Relaxed structures: amorphous Zn74W16Ge10 oxide

A learned potential made each cell by melting and quenching, and DFT then relaxed it at 0 K.

A cell of the glass, with its volume free (Ge4O60W7Zn31), relaxed in r2SCAN+rVV10:
102
Lattice="10.7564 0 0 0 10.7564 0 0 0 10.7564" pbc="T T T"
O 4.54 0.02 0.207
O 2.423 5.255 0.195
O 7.507 3.701 0.346
O 9.531 5.695 0.441
Zn 0.695 1.811 0.558
O 4.622 6.413 0.63
O 9.94 9.229 0.629
O 2.182 8.285 0.776
Zn 6.285 0.451 0.893
O 4.658 3.718 0.867
W 5.904 7.8 0.864
O 7.239 9.194 0.934
Ge 0.916 9.504 0.857
O 2.539 2.076 1.054
O 7.142 6.509 1.338
Zn 8.536 2.737 1.617
Zn 6.323 4.619 1.628
Zn 2.681 6.489 1.677
Zn 3.845 10.453 1.931
O 7.543 1.185 2.082
O 10.389 2.38 2.09
Ge 3.708 2.861 2.12
O 4.934 8.604 2.117
W 9.336 5.887 2.216
Zn 8.683 9.322 2.219
O 0.89 10.188 2.503
O 0.232 5.467 2.707
O 4.585 1.482 2.775
O 8.38 4.52 2.838
O 9.1 7.534 3.009
Zn 10.192 0.803 3.185
Zn 0.745 3.571 3.186
O 2.66 3.715 3.223
O 5.483 4.445 3.318
O 3.018 6.61 3.464
O 3.321 9.941 3.676
O 8.922 10.336 3.827
Zn 7.331 0.795 3.936
Zn 4.044 8.082 3.963
Ge 1.666 10.21 4.249
Zn 3.469 5.036 4.441
O 0.898 1.03 4.46
O 5.958 7.845 4.503
Zn 4.577 1.118 4.731
Zn 9.811 8.107 4.764
Ge 6.149 4.066 4.875
O 0.857 8.744 4.93
O 6.452 2.288 4.974
O 6.001 10.449 4.991
O 0.209 3.744 5.088
O 9.757 6.272 5.592
Zn 1.561 2.214 5.826
O 3.443 2.214 5.762
O 7.63 4.461 5.764
O 4.858 4.756 5.862
W 6.496 8.866 5.852
O 8.306 8.897 5.91
O 2.226 5.074 6.011
O 3.526 7.781 6.039
O 2.42 10.247 6.019
W 0.456 5.214 6.203
Zn 7.579 2.715 6.682
W 2.012 8.584 6.737
Zn 8.064 5.991 6.776
O 1.022 7.042 6.879
Zn 4.524 6.292 6.966
O 6.318 7.24 6.964
Zn 9.476 10.212 7.155
O 8.775 1.24 7.281
Zn 4.177 2.278 7.483
O 5.886 9.708 7.493
O 0.666 1.813 7.574
O 0.011 4.435 7.736
O 0.416 9.514 7.675
O 6.06 2.262 7.888
Zn 6.935 0.482 8.056
O 2.831 8.839 8.4
Zn 1.572 0.135 8.492
O 3.432 0.723 8.511
O 8.513 3.491 8.525
W 10.052 2.481 8.626
O 8.407 6.507 8.593
O 3.634 6.172 8.728
Zn 7.065 7.984 8.666
O 8.579 9.243 8.685
Zn 9.941 7.885 8.913
Zn 4.487 9.875 9.048
O 3.563 3.386 9.142
O 5.86 4.913 9.52
Zn 6.748 2.728 9.635
O 0.588 6.943 9.582
Zn 2.382 7.464 9.704
O 9.779 1.172 9.8
O 7.14 0.778 9.943
Zn 8.013 5.154 9.869
O 5.585 8.3 9.861
O 0.221 3.316 10.028
W 4.105 4.888 9.987
Zn 3.417 1.509 10.234
Zn 0.576 5.184 10.151
Zn 8.644 10.316 10.31
O 1.343 0.072 10.512

A cell of the glass, with its volume free (Ge4O60W7Zn31), relaxed in r2SCAN+rVV10:
102
Lattice="10.8324 0 0 0 10.8324 0 0 0 10.8324" pbc="T T T"
Zn 6.171 9.014 0.142
W 9.118 8.806 0.468
O 1.999 3.094 0.617
W 3.545 7.476 0.613
O 9.227 7.04 0.679
O 5.463 3.617 0.771
Zn 6.108 5.685 0.935
O 9.582 4.336 0.983
Zn 0.556 0.26 1.297
O 4.495 8.923 1.316
O 7.254 1.637 1.378
Zn 3.026 4.591 1.485
O 2.012 7.584 1.522
O 10.432 9.432 1.525
O 7.671 9.223 1.623
Zn 0.391 3.401 1.689
O 4.58 0.909 1.9
O 4.345 6.176 1.972
W 5.324 2.478 2.203
O 10.548 1.69 2.331
Ge 8.909 5.094 2.43
O 7.181 5.37 2.531
Zn 0.874 6.569 2.669
Zn 8.608 1.852 2.768
O 1.455 4.7 2.757
Zn 4.676 10.063 2.831
O 1.799 10.478 2.798
O 3.943 3.368 2.95
O 9.86 6.354 3.136
Zn 7.783 9.673 3.501
O 6.45 2.496 3.634
O 8.969 3.715 3.642
Zn 4.083 6.782 3.726
O 3.548 8.66 3.788
Zn 0.03 1.203 4.175
O 0.9 7.968 4.193
O 8.771 0.447 4.317
W 1.934 9.558 4.302
O 6.001 10.252 4.261
Zn 2.446 3.822 4.367
Zn 7.115 4.289 4.404
O 3.004 5.673 4.937
Zn 9.856 7.287 4.868
O 8.21 8.339 4.898
Zn 10.299 4.05 5.045
O 0.872 2.692 5.094
O 5.46 7.379 5.156
O 0.517 10.414 5.197
Zn 7.013 0.757 5.298
O 3.193 10.639 5.252
O 5.524 4.546 5.515
Zn 4.807 9.333 5.529
O 7.973 5.671 5.605
Ge 7.122 7.199 5.733
O 3.545 2.904 5.818
O 10.698 5.795 5.842
Zn 1.557 6.594 5.795
O 2.596 8.224 6.163
Zn 9.621 10.302 6.181
O 6.945 2.481 6.266
Zn 4.401 5.974 6.254
Zn 2.96 1.083 6.59
W 5.194 3.065 6.632
O 9.556 3.381 6.907
Zn 0.34 2.324 7.055
Zn 9.222 5.243 7.142
O 9.803 8.461 7.105
O 7.446 10.645 7.07
O 4.872 1.297 7.217
O 6.938 7.454 7.458
O 10.012 0.743 7.602
Zn 8.406 1.896 7.629
O 4.567 9.41 7.575
O 1.836 1.587 7.987
O 4.017 6.653 7.979
W 2.973 8.561 7.952
Zn 7.991 9.028 7.98
O 1.429 7.08 8.145
O 1.762 9.813 8.143
O 5.094 3.981 8.164
Zn 5.834 0.033 8.261
Ge 10.602 7.636 8.46
O 9.701 6.155 8.744
O 1.744 3.903 8.914
Zn 2.608 5.554 8.868
Zn 5.947 6.547 8.886
Zn 0.05 10.719 9.096
O 7.524 2.177 9.368
W 2.224 2.327 9.749
O 3.934 2.064 9.791
Zn 6.145 3.477 9.766
O 3.128 8.336 9.843
O 7.906 8.659 9.829
O 10.565 8.804 9.781
O 7.019 5.214 9.935
O 6.179 10.772 10.147
Zn 8.876 5.455 10.333
O 1.147 0.864 10.393
O 9.118 0.073 10.616
Ge 7.593 0.92 10.619
O 5.467 7.221 10.638
O 3.185 5.769 10.68

A cell of the glass, with its volume free (Ge5O59W6Zn31), relaxed in r2SCAN+rVV10:
101
Lattice="10.7411 0 0 0 10.7411 0 0 0 10.7411" pbc="T T T"
Ge 2.826 8.865 0.145
O 8.655 3.817 0.211
O 0.218 1.163 0.35
O 3.854 7.463 0.477
O 6.385 0.832 0.928
Zn 2.596 5.881 0.994
O 9.61 6.707 0.985
Zn 0.067 10.075 1.016
O 4.155 10.063 0.99
O 0.951 3.793 1.132
O 7.393 8.404 1.129
Zn 5.537 4.636 1.224
Zn 6.035 9.656 1.187
O 1.87 9.41 1.629
O 2.556 1.244 1.703
W 0.971 2.125 1.701
Zn 8.878 4.999 1.75
O 5.318 2.95 2.132
O 7.028 5.525 2.192
O 3.928 5.25 2.255
Ge 5.984 1.375 2.581
O 1.539 6.394 2.631
Ge 3.167 10.447 2.63
Zn 0.676 8.022 2.823
Zn 8.312 9.161 2.806
O 10.177 9.449 2.76
O 10.471 1.597 2.948
Zn 3.838 3.527 3.233
O 6.665 10.1 3.152
Zn 3.499 6.823 3.329
O 4.495 0.734 3.411
O 9.674 4.429 3.378
Zn 0.876 4.72 3.427
O 1.96 3.069 3.498
O 3.656 8.826 3.506
O 7.223 1.855 3.785
Ge 6.989 6.24 3.796
Zn 9.119 2.591 3.881
O 8.102 7.585 3.938
O 1.986 10.698 4.043
Zn 5.497 8.894 4.092
O 5.39 6.887 4.262
Zn 10.655 10.648 4.342
Zn 1.945 1.761 4.901
O 4.739 3.719 5.023
O 0.98 8.256 4.973
Zn 7.062 0.253 5.103
O 7.341 5.154 5.12
Zn 6.765 3.273 5.229
O 8.901 10.293 5.246
O 2.823 6.387 5.311
Zn 2.742 9.367 5.275
Zn 9.311 4.821 5.43
O 0.646 4.969 5.503
Zn 8.743 8.424 5.636
Zn 4.567 5.5 5.661
O 0.291 1.332 5.765
O 8.71 2.926 5.771
O 5.91 9.564 5.884
W 1.103 6.695 5.954
O 9.835 6.81 6.122
Zn 4.278 2.378 6.337
O 6.16 1.682 6.409
O 2.964 1.05 6.584
Zn 9.27 1.185 6.567
O 3.723 8.828 6.831
O 7.393 7.906 7.016
O 5.165 6.446 7.227
W 5.565 8.232 7.21
Zn 1.164 1.305 7.565
Zn 8.644 6.606 7.726
O 1.393 7.073 7.678
O 4.37 3.811 7.812
O 7.988 0.271 7.923
Zn 3.697 10.515 7.926
O 7.963 4.853 8.011
O 0.188 10.461 8.042
Ge 6.619 1.332 8.1
O 1.894 2.907 8.473
Zn 6.11 4.591 8.51
O 9.724 2.16 8.69
Zn 0.993 8.948 8.727
O 5.132 0.75 8.816
O 5.501 8.646 8.936
O 7.075 2.789 8.975
O 10.344 4.801 9.026
O 9.689 7.555 9.048
Zn 9.481 0.186 9.222
W 8.949 3.697 9.202
W 3.21 3.791 9.258
Zn 0.677 6.316 9.476
O 2.697 9.895 9.453
O 2.353 5.272 9.894
O 7.319 6.819 9.89
O 5.062 5.003 10.085
Zn 5.357 6.951 10.149
O 1.288 7.925 10.391
O 3.687 2.674 10.528
W 8.682 7.767 10.63
O 9.311 9.584 10.611
Zn 4.685 1.043 10.701

A cell of the glass, with its volume free (Ge4O60W7Zn31), relaxed in r2SCAN+rVV10:
102
Lattice="10.9343 0 0 0 10.9343 0 0 0 10.9343" pbc="T T T"
Zn 3.583 0.571 0.023
W 4.389 7.635 0.13
Zn 10.787 0.786 0.154
O 3.08 2.643 0.176
Zn 7.15 9.298 0.607
O 4.358 5.061 0.663
Zn 8.085 6.492 0.804
O 6.054 7.445 0.762
O 10.096 5.482 0.857
Zn 8.321 3.234 1.084
O 6.572 2.189 1.268
Zn 1.277 8.102 1.322
O 0.517 1.826 1.524
Zn 5.643 3.904 1.489
O 7.333 4.877 1.488
O 3.243 7.64 1.472
O 8.443 8.201 1.633
Zn 9.704 9.715 1.747
O 3.577 0.308 1.895
O 6.326 9.925 2.317
Zn 2.028 1.177 2.36
O 0.664 9.67 2.371
Zn 7.106 0.784 2.547
O 9.44 3.601 2.602
W 10.492 5.222 2.621
O 0.62 6.798 2.632
O 8.972 0.315 2.846
Zn 10.271 1.848 3.037
Zn 7.104 8.295 3.142
O 0.962 4.229 3.165
Zn 4.64 10.444 3.2
O 5.167 4.17 3.35
Zn 7.461 5.084 3.434
O 5.693 1.508 3.839
O 9.233 5.971 3.763
O 6.227 6.634 3.79
Ge 0.925 9.998 4.11
O 1.275 0.794 4.204
O 3.216 6.054 4.207
Zn 1.656 7.206 4.228
Zn 2.295 4.391 4.505
O 2.315 8.993 4.558
O 3.287 2.703 4.657
W 5.061 2.949 4.704
Zn 8.877 10.399 4.671
O 7.325 3.622 4.787
Ge 4.854 6.223 4.785
O 7.974 8.671 4.844
O 10.132 2.366 4.97
O 10.503 9.46 5.046
O 5.027 9.994 5.007
Zn 9.452 7.431 5.336
O 7.866 0.873 5.513
Ge 8.506 2.49 5.537
O 0.308 6.626 5.524
Zn 0.972 2.158 5.731
O 5.124 4.76 5.807
Zn 6.015 0.418 6.014
Zn 6.433 8.657 5.965
Zn 3.637 9.011 5.959
O 4.873 7.422 6.132
O 1.344 4.072 6.204
O 5.427 2.259 6.46
Zn 7.111 4.756 6.57
O 8.073 6.58 6.691
Ge 0.961 5.67 6.849
O 8.379 3.283 7.114
O 1.664 1.149 7.21
O 2.529 6.402 7.33
O 6.517 10.046 7.355
Zn 4.393 5.875 7.723
O 3.377 9.761 7.769
O 0.524 9.592 8.006
O 9.269 0.866 8.209
O 6.28 5.532 8.169
Zn 5.161 2.516 8.343
O 0.051 6.149 8.265
W 1.872 10.677 8.265
W 7.572 6.929 8.498
O 8.792 8.405 8.525
Zn 8.117 10.232 8.518
O 3.956 3.997 8.774
W 8.827 2.442 8.915
Zn 5.314 9.994 8.892
O 10.214 3.558 8.979
O 6.202 7.934 9.041
Zn 1.822 6.959 9.099
O 6.995 2.69 9.219
O 4.714 0.962 9.429
Zn 10.401 8.77 9.584
O 3.772 6.613 9.664
O 8.424 6.049 9.833
Zn 10.528 5.242 9.908
O 1.782 0.268 9.989
O 6.972 10.444 10.099
O 1.621 4.989 10.339
W 3.231 4.248 10.429
O 0.938 7.93 10.419
O 4.236 9.323 10.493
Zn 6.382 1.26 10.56
O 9.036 2.015 10.718
O 9.839 10.153 10.785

A cell of the glass, with its volume free (Ge4O60W7Zn31), relaxed in r2SCAN+rVV10:
102
Lattice="10.8209 0 0 0 10.8209 0 0 0 10.8209" pbc="T T T"
O 4.588 10.023 0.119
Zn 9.714 9.54 0.382
O 2.425 0.472 0.588
Zn 6.095 5.399 0.702
O 10.804 2.9 0.88
O 7.356 0.118 1
O 8.064 2.795 0.974
W 2.992 5.535 0.959
O 9.182 6.164 1.057
Zn 0.758 1.237 1.253
O 4.677 2.058 1.415
O 4.648 4.949 1.798
O 10.766 10.311 1.759
O 2.742 6.998 1.945
Zn 3.731 10.645 1.913
O 2.314 4.285 2.145
O 7.178 4.864 2.341
Zn 0.514 3.563 2.597
Zn 3.332 2.742 2.75
W 8.876 5.49 2.664
Zn 6.725 0.124 2.819
O 1.62 1.859 3.077
O 10.721 5.422 3.148
O 2.427 9.626 3.151
Ge 0.65 9.747 3.244
O 6.955 9.063 3.276
O 4.815 0.218 3.44
O 9.171 3.672 3.517
Zn 5.5 4.784 3.576
O 8.279 6.825 3.706
Zn 2.186 7.447 3.732
O 0.282 8.091 3.699
O 7.131 1.601 4.05
O 5.251 6.762 3.975
O 4.299 3.344 4.395
O 0.047 10.818 4.511
Ge 8.005 2.99 4.616
W 6.326 8.034 4.595
Zn 5.226 1.616 4.746
Zn 3.642 10.012 4.724
Zn 9.566 7.823 4.819
Zn 1.471 1.503 4.981
Zn 0.366 5.204 5.033
O 6.848 4.289 5.088
O 2.311 5.966 5.207
O 1.112 3.48 5.516
Zn 2.969 4.066 5.646
O 5.29 9.163 5.559
O 8.752 9.412 5.559
O 2.597 8.537 5.68
O 3.083 0.651 5.943
O 9.78 6.13 5.991
O 7.202 7.385 6.037
O 8.802 2.748 6.181
Ge 10.088 10.468 6.185
Zn 7.899 5.606 6.416
Ge 2.692 7.049 6.596
O 0.384 1.009 6.716
O 5.888 1.707 6.675
Zn 5.629 3.656 6.682
Zn 10.617 2.955 6.857
O 0.247 9.169 6.925
Zn 1.936 10.162 7.037
O 4.281 6.872 7.317
Zn 10.516 7.366 7.334
Zn 7.695 1.532 7.381
Zn 7.943 9.175 7.397
Zn 4.453 0.725 7.463
O 3.787 3.999 7.452
O 8.988 0.118 7.607
Zn 5.105 8.546 7.635
O 6.6 4.966 7.731
O 1.473 6.735 7.836
O 8.751 7.535 8.229
O 3.686 9.835 8.194
O 6.442 9.516 8.474
Zn 2.47 3.115 8.612
Zn 4.784 5.454 8.637
O 0.573 2.961 8.654
Zn 10.641 1.024 8.773
O 8.282 2.462 9.053
O 1.417 10.778 9.066
O 3.756 1.457 9.171
Zn 7.698 4.309 9.165
O 9.478 5.254 9.459
Zn 1.347 7.114 9.758
O 6.199 1.315 9.946
W 8.808 6.978 9.985
W 2.924 10.195 9.958
O 5.836 3.864 10.137
Zn 0.065 4.077 10.239
O 7.107 6.254 10.213
O 4.074 6.076 10.335
O 10.451 7.864 10.292
O 9.578 0.539 10.375
O 2.389 8.574 10.352
Zn 6.422 9.624 10.424
W 4.72 2.464 10.498
O 3.232 3.549 10.459
W 7.984 1.489 10.697
O 1.418 5.475 10.726
O 8.065 8.552 10.798

A cell of the glass, with its volume free (Ge4O56W6Zn30), relaxed in r2SCAN+rVV10:
96
Lattice="10.7317 0 0 0 10.7317 0 0 0 10.7317" pbc="T T T"
O 3.475 9.955 0.013
O 0.463 9.365 0.393
Zn 0.631 7.292 0.481
W 8.037 4.746 0.598
O 5.379 8.004 0.562
O 1.168 5.416 0.699
Zn 6.648 9.466 0.818
O 8.398 8.653 0.889
Zn 5.522 2.643 1.174
Zn 8.623 1.236 1.302
Zn 2.992 5.132 1.333
Zn 0.125 4.02 1.55
O 3.164 7.13 1.513
O 2.018 3.088 1.637
O 9.366 5.498 1.755
O 4.289 3.978 2.199
O 7.138 4.558 2.281
Ge 9.33 8.923 2.341
O 7.096 1.774 2.435
O 9.732 2.71 2.375
O 0.025 7.813 2.371
Zn 4.562 8.353 2.418
O 4.57 1.41 2.51
O 9.394 10.619 2.608
Zn 1.862 7.779 2.906
O 6.083 9.739 2.857
W 2.991 2.364 3.092
O 2.983 9.341 3.092
O 1.733 1.068 3.168
Zn 5.49 5.177 3.151
Zn 10.59 1.22 3.3
Ge 6.018 0.708 3.373
Zn 8.098 3.239 3.442
Zn 9.574 6.416 3.4
O 8.504 8.046 3.636
O 5.325 7.024 3.693
O 2.222 6.522 4.343
Zn 6.738 8.271 4.282
O 2.713 3.406 4.439
Ge 2.947 10.115 4.653
O 3.753 0.947 4.785
O 5.772 4.258 4.895
O 6.438 0.916 5.032
O 10.243 6.143 5.133
Zn 3.985 7.085 5.116
O 10.164 1.119 5.181
O 8.488 3.367 5.284
O 1.438 10.059 5.505
O 3.969 8.993 5.639
Ge 1.198 6.256 5.748
Zn 9.951 4.265 5.824
O 6.724 8.712 6.133
Zn 7.685 2.033 6.363
O 3.88 5.676 6.431
Zn 5.797 10.424 6.492
W 0.292 0.525 6.606
W 5.354 4.597 6.584
O 0.903 4.693 6.584
Zn 3.751 1.514 6.663
O 1.789 1.597 6.874
O 1.651 7.44 6.945
Zn 8.29 9.473 6.957
O 10.146 9.609 7.081
O 6.404 5.91 7.228
O 7.431 0.49 7.427
O 4.006 3.326 7.367
Zn 3.188 8.964 7.44
O 6.47 3.269 7.466
Zn 2.091 3.522 7.468
O 10.087 1.577 7.746
O 4.345 0.026 7.775
Zn 6.316 7.719 7.842
Zn 0.296 8.163 8.064
O 1.597 9.876 8.371
O 4.508 7.972 8.647
O 7.664 8.785 8.761
Zn 5.677 3.004 9.119
O 1.207 3.528 9.217
Zn 7.834 0.19 9.277
O 10.349 6.969 9.424
Zn 4.749 0.358 9.639
Zn 10.374 2.242 9.557
Zn 0.319 5.171 9.585
O 2.191 7.85 9.933
Zn 8.624 7.691 9.953
O 4.067 5.617 10.161
W 1.765 10.109 10.187
O 9.21 0.968 10.315
O 1.425 1.114 10.347
O 4.345 2.272 10.252
W 3.936 7.369 10.315
Zn 2.534 2.788 10.42
O 9.485 4.021 10.384
O 7.473 6.134 10.423
O 6.38 0.321 10.592
O 6.85 3.442 10.685
